Relaxed structures: amorphous Ge20P14Te59S7

A learned potential made each cell by melting and quenching, and DFT then relaxed it at 0 K.

A cell of the glass, with its volume free (20 Ge, 14 P, 7 S and 59 Te atoms), relaxed in r2SCAN+rVV10:
100
Lattice="14.6542 0 0 0 14.6542 0 0 0 14.6542" pbc="T T T"
P 1.599 4.732 0.264
Te 2.326 12.015 0.263
Te 8.113 4.54 0.647
S 3.268 2.305 0.935
Te 5.632 9.831 1.102
Te 6.33 0.05 1.392
Te 12.969 13.423 1.376
Te 0.296 9.872 1.502
Te 4.485 6.228 1.676
Ge 4.999 2.073 2.338
Te 9.491 6.543 2.308
S 8.877 12.508 2.285
Ge 6.127 4.321 2.353
Te 2.773 13.651 2.435
Te 11.217 9.474 2.5
Te 14.054 2.404 2.565
Ge 1.092 4.508 2.594
Te 11.587 4.613 2.641
Te 9.517 2.301 2.804
Te 13.863 6.474 2.841
Ge 0.28 14.462 2.752
Te 7.149 8.765 3.133
Ge 9.025 10.609 3.375
Te 12.607 11.638 3.584
Ge 7.681 14.024 3.696
Te 2.289 7.532 4.424
Te 2.902 4.397 4.501
Te 5.63 12.438 4.462
Te 11.065 0.836 4.619
Te 3.753 1.578 4.584
Te 6.777 5.024 4.789
Ge 8.604 3.203 5.206
Te 1.714 11.692 5.236
Te 14.565 13.852 5.361
P 12.029 2.974 5.56
Te 14.508 7.004 5.615
P 4.836 8.043 5.942
Ge 9.016 10.799 5.886
S 10.38 4.133 6.264
Te 12.71 9.618 6.268
Ge 0.221 2.935 6.575
S 4.015 9.853 6.637
Te 9.027 8.276 6.759
Te 11.218 12.044 6.823
Te 6.986 12.064 6.888
Te 7.359 1.771 7
Ge 0.378 10.573 7.22
S 12.832 2.001 7.258
Te 1.857 0.951 7.384
P 4.077 6.492 7.355
P 6.632 8.171 7.384
Te 9.428 0.344 8.145
P 6.197 6.189 8.244
Te 0.791 8.217 8.444
Te 3.318 3.033 8.598
P 3.959 9.675 8.751
Te 0.879 4.361 8.852
Te 14.601 12.588 8.876
Te 4.196 13.033 8.946
P 3.168 7.653 9.04
P 6.079 9.28 9.306
Te 12.225 4.967 9.593
Te 11.072 12.275 9.749
Te 5.635 0.583 9.941
Te 8.446 11.443 9.886
P 5.918 7.217 10.235
Ge 10.14 1.612 10.35
Te 12.84 1.012 10.442
Te 9.24 4.224 10.63
Te 11.977 9.091 10.772
Te 6.57 3.482 11.081
Te 8.282 7.171 11.1
Ge 14.051 3.369 11.161
Te 0.802 11.484 11.233
Ge 3.364 12.159 11.25
Ge 7.166 13.368 11.257
Ge 12.568 6.666 11.528
Te 1.809 1.867 11.919
Te 0.461 6.16 11.987
Te 4.791 10.106 12.118
Te 9.114 0.11 12.506
S 3.638 6.723 12.782
Ge 12.965 0.274 13.055
Te 11.041 12.667 13.096
Te 4.039 13.796 13.238
P 12.837 3.711 13.348
Ge 11.016 8.981 13.274
Ge 6.232 12.076 13.323
Te 6.582 2.261 13.629
Ge 3.978 3.46 13.688
Te 11.139 6.387 13.715
Te 6.972 8.178 13.746
Te 13.414 10.064 13.729
P 0.607 0.89 13.823
S 11.641 2.073 13.783
Te 9 10.544 13.752
P 5.163 5.993 13.892
P 0.331 6.527 14.455
Ge -0.001 3.003 14.619
Te 2.106 8.316 14.566

A cell of the glass, with its volume free (20 Ge, 14 P, 7 S and 59 Te atoms), relaxed in r2SCAN+rVV10:
100
Lattice="14.7276 0 0 0 14.7276 0 0 0 14.7276" pbc="T T T"
Ge 12.307 13.553 0.243
Te 6.358 0.594 0.547
Te 9.739 12.987 0.562
Te 12.851 2.227 0.709
S 3.697 10.146 0.704
Ge 4.294 7.978 0.806
Ge 5.612 11.366 0.917
Te 7.712 9.824 0.965
Te 1.9 6.75 1.118
Te 2.332 1.927 1.578
Te 7.555 5.778 1.638
P 8.578 0.162 1.719
Te 1.12 11.994 1.731
P 13.431 9.038 1.759
Te 3.83 4.26 2.184
Te 13.988 13.899 2.342
Te 10.04 6.782 2.398
S 13.252 7.241 2.908
P 0.347 9.947 2.929
Te 5.48 7.276 3.06
Te 5.195 12.532 3.191
Te 14.649 3.268 3.549
Ge 2.474 8.594 3.474
Ge 7.56 13.706 3.512
Te 7.127 2.846 3.608
Te 2.996 0.699 3.951
Te 11.671 10.925 4.139
Te 10.877 0.686 4.248
Te 9.902 3.229 4.218
S 8.738 12.007 4.324
P 14.041 10.352 4.801
Ge 13.772 8.016 5.021
Te 12.819 4.671 5.123
Ge 7.009 10.701 5.279
Te 6.902 0.718 5.359
Te 1.424 7.087 5.444
Te 1.461 2.31 5.68
Te 14.317 14.086 5.75
Te 2.496 10.551 5.916
Ge 12.026 12.724 6.013
P 10.33 14.278 6.471
Te 4.482 4.382 6.602
S 12.302 7.819 6.679
Te 3.421 12.992 6.783
Te 8.511 6.142 7.023
Te 6.188 12.62 7.121
Te 4.971 8.418 7.299
Te 8.913 9.96 7.417
Te 8.704 3.41 7.669
Te 13.04 3.651 7.834
Ge 6.009 6.103 7.875
Ge 13.716 9.155 8.018
Ge 11.529 0.944 8.081
Ge 2.293 8.983 8.15
P 13.687 14.555 8.093
Te 11.993 11.404 8.376
Te 0.374 5.562 8.531
Te 4.879 1.225 8.574
Te 3.208 3.514 8.858
P 14.202 12.579 8.979
P 0.197 1.376 9.188
Te 7.993 0.495 9.253
Te 7.515 11.145 9.515
Ge 9.415 7.776 9.705
Te 2.887 11.195 9.745
Ge 8.198 4.211 10.102
S 13.468 2.426 10.214
P 6.204 5.499 10.177
Te 10.563 14.262 10.229
Ge 5.221 9.196 10.263
Te 12.691 8.569 10.443
P 0.84 14.572 10.644
P 7.103 7.418 10.667
Te 10.483 5.369 10.861
Te 4.281 14.535 10.896
Te 14.398 6.445 11.01
P 13.738 13.387 10.961
Te 7.684 2.067 11.558
Te 3.391 7.191 11.573
Te 9.457 10.088 11.552
Te 1.825 10.04 12.07
Te 10.437 1.483 12.449
S 5.623 10.324 12.435
Te 4.157 2.009 12.561
Ge 0.218 12.09 12.556
Ge 0.389 0.792 12.722
P 7.383 7.059 12.811
Te 1.549 3.124 12.952
Ge 7.474 9.384 13.146
Ge 5.095 6.89 13.443
P 12.792 0.675 13.464
Ge 10.722 5.288 13.534
Te 5.946 13.079 13.69
Te 12.749 11.293 13.788
S 1.325 13.739 13.768
Te 13.234 4.562 14.088
Te 5.152 4.403 14.441
Te 9.049 3.598 14.462
Te 0.114 8.439 14.481
Te 10.647 7.71 14.614

A cell of the glass, with its volume free (20 Ge, 14 P, 7 S and 59 Te atoms), relaxed in r2SCAN+rVV10:
100
Lattice="14.8294 0 0 0 14.8294 0 0 0 14.8294" pbc="T T T"
Te 13.253 4.819 0.155
P 2.633 13.798 0.217
P 0.974 2.17 0.294
Te 11.819 8.827 0.64
P 2.904 1.101 0.674
Te 6.86 2.7 0.722
Ge 2.957 7.22 0.714
Te 10.702 5.869 0.931
Ge 7.106 12.533 0.884
P 12.727 2.527 1.032
Ge 6.783 8.622 1.221
Te 9.604 3.11 1.287
Te 3.142 4.712 1.551
Te 14.747 12.653 1.629
Te 4.518 12.89 1.718
Ge 5.731 4.833 1.813
Te 0.828 8.149 2.017
Ge 2.561 10.755 2.025
P 14.511 1.734 2.067
Te 12.07 13.422 2.19
Te 4.424 8.685 2.38
Te 8.634 12.249 3.065
Te 8.304 7.879 3.2
Te 12.514 9.466 3.346
Te 14.672 3.86 3.375
Te 6.661 0.847 3.886
Te 9.426 0.61 3.96
Te 3.422 1.939 3.975
Te 12.994 6.862 4.039
Te 9.908 3.374 4.126
Te 6.207 5.311 4.358
Te 6.195 11.668 4.379
Te 2.771 10.983 4.704
S 0.683 14.142 4.834
Ge 6.938 9.243 5.112
Ge 1.246 2.738 5.243
Ge 3.007 13.704 5.297
Ge 4.476 3.702 5.602
Te 11.33 12.562 5.774
S 13.082 1.287 5.897
Te 9.423 9.703 5.867
P 0.275 0.775 6.276
Ge 12.049 6.918 6.435
Te 4.643 8.596 6.389
Te 0.144 9.93 6.366
Te 6.2 0.028 6.466
Te 2.286 4.703 6.618
Te 9.467 6.558 6.813
S 13.245 5.147 7.173
Ge 12.136 14.544 7.237
Te 9.596 3.777 7.341
Te 5.908 2.593 7.545
S 2.598 13.355 7.632
Te 5.485 6.323 7.79
Te 12.647 9.087 7.782
Te 9.475 11.703 7.775
Te 1.991 8.792 8.118
P 4.161 12.105 8.197
Te 9.9 0.526 8.319
Ge 11.749 4.417 8.695
Te 13.983 13.749 8.909
Te 7.031 9.981 9.423
S 5.306 13.506 9.412
Ge 14.127 7.125 9.613
S 12.905 2.758 9.666
Te 2.857 10.707 10.001
P 10.231 7.811 10.098
Te 3.743 2.451 10.284
Te 8.279 6.202 10.275
P 11.819 6.251 10.275
Te 4.434 6.947 10.328
Ge 11.265 1.37 10.359
Ge 6.392 12.077 10.784
Te 1.795 14.405 10.946
Te 14.125 9.449 11.046
Te 7.182 1.648 11.059
Te 5.751 4.227 11.077
Te 12.459 14.01 11.203
Ge 6.724 8.141 11.477
Te 0.454 5.52 11.782
P 0.782 1.612 11.941
Te 8.58 12.93 11.975
Te 9.626 2.398 12.117
S 11.73 5.31 12.085
P 2.619 2.8 12.545
Te 10.137 8.515 12.526
Te 4.574 11.787 12.648
Ge 0.562 7.876 12.66
Ge 9.543 5.818 12.923
Ge 3.513 14.173 12.887
Te 3.113 8.416 13.176
P 4.048 1.568 13.637
P 0.022 0.659 13.817
P 12.757 1.488 13.926
Te 7.319 14.441 13.887
Te 14.574 11.47 13.983
Te 7.633 10.361 14.323
Te 11.301 14.356 14.567
Te 6.656 6.412 14.713
Ge 14.381 8.92 14.692

A cell of the glass, with its volume free (20 Ge, 14 P, 7 S and 59 Te atoms), relaxed in r2SCAN+rVV10:
100
Lattice="14.8627 0 0 0 14.8627 0 0 0 14.8627" pbc="T T T"
P 2.011 2.524 0.789
P 1.783 13.979 0.918
Ge 14.114 4.835 0.989
Te 4.334 14.314 1.067
Te 3.92 10.623 1.3
Ge 6.506 10.911 1.688
Te 3.977 7.441 1.816
S 10.199 2.447 1.924
Ge 8.819 4.26 1.907
Te 10.538 6.211 1.95
Ge 1.41 7.921 1.905
S 13.72 2.78 1.991
Ge 8.591 0.9 2.1
P 3.066 5.058 2.18
Te 7.71 8.662 2.181
P 0.979 5.665 2.621
S 6.683 2.031 2.712
P 0.814 2.536 2.684
Te 1.157 0.053 3.153
Te 13.477 12.063 3.294
P 6.1 5.354 3.377
Te 12.221 14.69 3.398
Te 9.331 13.648 3.525
Te 0.701 9.638 3.647
Te 6.594 12.711 3.571
P 7.533 3.662 3.799
P 4.111 4.561 4.037
Te 11.347 10.498 4.058
P 11.514 6.108 4.275
S 3.892 2.665 4.442
Ge 6.187 8.843 4.675
Te 2.988 11.919 4.787
Te 0.318 6.204 4.963
Te 11.576 3.773 5.132
S 9.823 6.906 5.265
P 6.219 6.463 5.356
P 4.05 6.073 5.679
Te 14.343 3.734 5.799
Te 12.741 0.535 6.032
Te 8.579 1.437 5.951
Te 3.912 9.626 6.147
Te 4.361 14.019 6.128
Te 7.986 10.118 6.22
Te 12.667 9.504 6.299
Te 2.143 0.75 6.566
Ge 10.861 7.797 7.064
Te 14.829 12.204 7.43
Te 12.224 13.176 7.513
Ge 4.263 4.747 7.619
Te 7.883 3.425 7.715
Te 8.549 14.268 7.86
Te 5.325 2.427 8.035
Te 12.369 5.939 8.06
P 0.919 14.33 8.318
Te 5.6 10.551 8.415
Te 1.476 7.107 8.534
Te 8.946 8.759 8.512
Te 1.862 4.382 8.56
Te 5.665 6.559 8.892
Te 11.602 2.202 9.065
Te 2.927 13.676 9.641
Ge 9.603 0.705 9.844
Ge 3.545 7.502 10.125
Te 3.403 10.116 10.156
Ge 12.754 7.138 10.332
Te 14.342 9.187 10.311
Te 14.059 0.182 10.739
Te 7.538 10.887 10.842
Te 12.344 11.04 10.941
Te 7.902 2.378 11.017
Ge 11.573 3.816 11.145
Te 9.415 5.285 11.103
Te 2.205 2.605 11.355
Te 10.5 7.899 11.404
Ge 4.547 4.106 11.578
Te 13.784 5.092 11.598
Te 10.076 13.675 11.558
Ge 1.321 13.812 11.71
Te 5.75 14.011 11.812
Te 3.109 6.29 12.363
Ge 12.17 14.833 12.594
Ge 6.157 11.622 12.902
P 2.323 0.715 12.96
Te 1.185 11.571 13.014
Ge 13.439 11.428 13.32
Ge 8.789 2.308 13.454
Te 11.472 2.462 13.459
Te 4.315 9.873 13.507
Te 6.826 6.52 13.587
Ge 4.596 0.584 13.668
Te 5.029 3.246 14.235
Te 0.502 8.093 14.287
Te 8.849 8.175 14.381
Te 8.125 0.061 14.569
S 1.133 4.102 14.587
Ge 7.546 4.194 14.562
P 0.953 0.816 14.659
S 7.501 11.775 14.706
Te 12.479 13.403 14.748
Te 12.995 9.352 14.848

A cell of the glass, with its volume free (20 Ge, 14 P, 7 S and 59 Te atoms), relaxed in r2SCAN+rVV10:
100
Lattice="14.7902 0 0 0 14.7902 0 0 0 14.7902" pbc="T T T"
Te 14.654 4.811 0.016
Ge 1.309 14.081 0
Te 6.401 3.415 0.165
P 8.912 2.948 0.848
P 10.728 4.274 0.809
P 2.209 5.351 0.782
Te 0.999 11.63 0.868
Ge 13.235 11.896 0.993
Ge 11.679 6.828 1.119
Te 6.563 10.956 1.256
Te 4.764 14.247 1.476
Te 9.213 7.604 1.935
Ge 10.164 10.004 1.903
Te 0.801 0.927 2.018
Ge 3.335 1.588 2.002
P 12.103 2.906 1.952
Te 12.707 9.589 2.147
Te 5.216 7.324 2.209
Ge 9.912 14.048 2.322
Te 4.052 10.377 2.484
Te 6.302 4.805 2.581
Te 12.653 13.796 2.605
S 2.029 4.902 2.828
P 8.671 2.591 3.041
S 7.465 0.964 3.065
P 10.672 1.6 3.068
Te 1.363 8.791 3.423
Ge 3.067 6.756 3.629
Ge 7.432 10.773 3.719
Te 12.941 4.417 3.754
S 9.627 11.193 3.777
Te 4.567 1.985 4.332
Te 2.58 13.605 4.606
Ge 4.346 11.536 4.85
S 6.395 12.472 4.85
Te 13.767 1.768 5.064
Te 6.963 8.574 5.089
P 11.209 1.666 5.21
Te 9.908 4.995 5.332
Te 0.457 11.924 5.348
P 10.367 14.397 5.369
P 0.243 7.912 5.546
Te 10.878 7.563 5.755
Te 2.474 2.62 6.047
Te 3.446 6.142 6.144
S 13.713 9.445 6.134
Te 7.311 5.125 6.257
Ge 13.884 14.055 6.303
Te 8.363 0.692 6.408
Ge 2.19 8.351 6.819
Ge 2.604 0.189 6.959
Te 8.612 9.56 7.088
Te 4.043 10.267 7.144
Te 11.618 13.151 7.24
Te 13.282 4.929 7.325
Te 4.876 14.433 8.135
Ge 11.926 7.093 8.152
Te 7.077 11.659 8.309
Ge 9.445 1.956 8.448
Ge 13.585 9 8.427
Te 7.355 3.629 8.62
Ge 1.224 11.561 8.603
Te 0.626 14.422 8.553
Te 0.76 4.372 8.795
Te 1.216 8.365 9.241
Te 12.077 2.642 9.276
Te 13.45 11.337 9.561
S 10.633 6.189 9.744
Te 6.769 7.593 9.654
Te 4.368 2.526 10.048
Te 10.307 10.11 10.232
Ge 3.975 13.892 10.546
Te 8.961 0.503 10.589
Ge 9.24 7.751 10.668
Te 14.562 2.876 10.917
Te 4.351 9.808 10.889
Te 7.865 11.154 10.94
Te 11.715 0.49 11.161
Te 2.391 11.866 11.203
Te 3.789 4.98 11.305
P 2.95 1.001 11.507
Ge 6.26 5.843 11.526
Te 8.415 4.405 11.784
Te 6.133 13.89 12.037
Te 0.294 5.95 12.32
Te 14.662 14.095 12.633
P 9.266 7.975 13.026
P 4.416 0.682 13.155
Te 0.822 8.594 13.207
Te 11.575 3.84 13.309
Te 11.707 7.575 13.308
Te 3.562 8.676 13.325
Te 12.222 12.35 13.425
S 6.447 6.81 13.575
P 8.438 6.088 13.799
Ge 12.05 1.174 13.904
P 3.569 13.7 14.179
Te 9.416 0.697 14.635
Te 3.447 3.263 14.687
Te 9.588 11.571 14.71

A cell of the glass, with its volume free (20 Ge, 14 P, 7 S and 59 Te atoms), relaxed in r2SCAN+rVV10:
100
Lattice="14.7589 0 0 0 14.7589 0 0 0 14.7589" pbc="T T T"
Ge 1.395 11.558 0.032
Te 14.633 2.035 0.107
Te 14.342 5.547 0.182
P 2.639 14.52 0.236
P 4.483 13.295 0.467
Te 10.829 0.289 0.649
Ge 0.55 7.782 0.939
Ge 12.223 2.497 0.987
Te 8.774 6.755 1.026
Te 3.622 11.111 1.308
Te 3.439 3.224 1.373
Te 3.032 7.341 1.628
Te 11.396 7.452 1.569
S 14.519 11.886 1.579
Te 7.843 0.023 1.821
Te 11 11.947 2.455
S 14.286 8.545 2.747
Te 5.225 14.257 2.657
P 14.7 3.241 2.961
Te 6.778 3.344 2.998
Te 7.922 8.774 2.955
Ge 10.444 9.437 2.993
P 12.492 3.564 3.064
P 0.754 13.053 3.059
Te 9.373 4.235 3.346
S 13.863 14.37 3.323
Ge 1.435 9.699 3.425
Ge 8.894 13.039 3.557
Te 5.797 5.721 4.044
S 0.457 4.823 4.174
Ge 0.163 1.343 4.348
P 11.74 1.95 4.438
Te 3.042 4.874 4.478
P 0.428 11.522 4.713
Te 7.442 11.296 4.822
Te 2.513 0.577 4.962
Te 4.712 9.315 4.979
Te 12.018 6.634 5.203
Te 11.726 9.428 5.215
Te 6.301 0.967 5.276
S 9.982 14.07 5.272
P 10.13 3.066 5.492
Te 2.148 8.221 5.725
Ge 8.826 1.111 5.96
P 2.079 11.945 6.136
Te 13.427 2.153 6.334
Te 8.312 7.041 6.539
Te 13.306 12.806 6.737
Te 5.767 13.328 6.726
Te 6.02 4.022 7.353
Te 5.919 8.803 7.378
P 1.564 10.111 7.359
Ge 1.664 0.895 7.514
Te 2.048 4.104 7.489
Te 13.329 6.168 7.605
P 0.886 13.195 7.598
Te 9.176 11.864 8.192
Te 9.924 8.571 8.346
Te 4.289 0.126 8.607
Te 8.67 0.917 8.595
Ge 7.788 5.457 8.578
Ge 3.229 6.486 8.591
Te 3.729 10.473 8.618
Te 12.438 14.594 8.784
Ge 6.314 1.944 8.909
Ge 11.328 6.554 9.31
Te 9.984 4.301 9.356
Te 0.909 7.628 9.41
Te 12.59 10.251 9.479
P 3.21 3.222 9.575
Ge 11.188 12.469 9.697
Te 14.095 3.518 9.803
Te 0.93 12.309 9.976
Te 7.029 11.935 10.09
S 6.924 6.646 10.29
P 3.348 5.125 10.624
Te 1.425 1.835 10.782
Te 3.099 8.744 10.75
Te 12.112 2.104 11.221
Ge 5.585 5.124 11.304
Te 6.457 2.649 11.431
Ge 2.746 13.8 11.367
Ge 11.644 9.349 11.742
Te 12.348 6.856 11.755
S 9.427 9.093 12.015
Te 4.527 11.9 12.02
Ge 8.48 11.113 12.145
Te 10.461 12.862 12.246
Te 13.831 0.391 12.686
Te 1.51 5.458 12.783
Te 12.595 11.115 13.415
P 1.466 13.495 13.433
Ge 6.182 13.495 13.49
Te 9.332 1.889 13.634
Te 0.396 9.457 13.569
Te 5.711 6.09 13.7
Te 3.874 1.609 13.835
Te 10.931 4.149 14.176
Te 7.338 11.219 14.423
Ge 3.364 5.389 14.642
